Relaxed structures from a DFT study of In on Y's site in YAl3N4 (Cm)

They can include metastable forms and reference structures, such as a clean host or a free molecule. Learned potentials proposed many of the starting structures, and made any amorphous part.

A periodic cell (Al27InN36Y8, charge +1, net moment 1 μB), relaxed in DD-RSH-CAM:
72
Lattice="0 -9.8123 0 9.1326 0 5.0285 -8.6343 -4.9061 5.0669" pbc="T T T"
Y 0.023 -6.607 0.024
Y 0.028 -3.17 0.025
N 0.149 -8.361 1.327
N 0.143 -4.882 1.266
N 0.152 -1.417 1.374
Al 1.885 -8.232 2.086
Al 1.839 -4.905 2.063
Al 1.931 -1.577 2.116
Al -1.361 -8.229 2.444
Al -1.33 -4.906 2.402
Al -1.399 -11.394 2.472
N 4.726 -8.186 3.44
N -1.183 -6.559 3.369
N 4.726 -4.907 3.419
N -1.178 -3.247 3.368
N 4.722 -1.631 3.441
N -1.24 -9.813 3.484
N 1.302 -8.189 3.937
N 1.293 -4.904 3.926
N 1.311 -1.62 3.947
N -4.65 -9.811 3.977
N -4.633 -6.539 3.974
N -4.63 -3.277 3.976
Al 0.416 -6.548 4.426
Al 6.345 -4.907 4.448
Al 0.421 -3.262 4.432
Al -5.532 -11.456 4.472
Al 0.397 -9.81 4.479
Al -5.531 -8.171 4.469
Al 6.329 -8.169 4.455
Al -5.522 -4.909 4.51
Al 6.328 -1.643 4.453
Y 3.22 -8.179 5.046
Y -2.677 -6.55 5.017
Y 3.221 -4.911 5.026
Y -2.675 -3.275 5.022
Y -2.735 -9.811 5.089
Y 3.228 -1.641 5.06
N -2.569 -11.474 6.391
N 3.335 -9.811 6.392
N -2.566 -8.156 6.397
N 3.341 -6.536 6.389
N -2.555 -4.912 6.362
N 3.341 -3.291 6.392
N -5.852 -11.464 6.522
N 0.095 -9.814 6.511
N -5.857 -8.152 6.521
N 6.019 -8.185 6.498
N 0.106 -6.543 6.491
N -5.755 -4.904 6.549
N 6.019 -4.907 6.494
N 0.104 -3.275 6.492
N 6.014 -1.628 6.498
Al -0.861 -11.454 7.138
Al 5.034 -9.806 7.134
Al -0.856 -8.174 7.138
Al 5.049 -6.537 7.126
Al -0.854 -4.91 7.096
Al 5.047 -3.285 7.13
Al -4.036 -11.464 7.511
Al 1.858 -9.82 7.505
Al -4.031 -8.166 7.516
Al 1.861 -6.553 7.487
Al -4.007 -4.907 7.503
Al 1.862 -3.272 7.491
N 1.975 -11.459 8.491
N 1.965 -8.181 8.497
N 1.975 -4.916 8.514
N -1.393 -11.453 9.019
N -1.383 -8.171 9.025
N -1.412 -4.91 8.978
In 0.447 -4.88 9.934
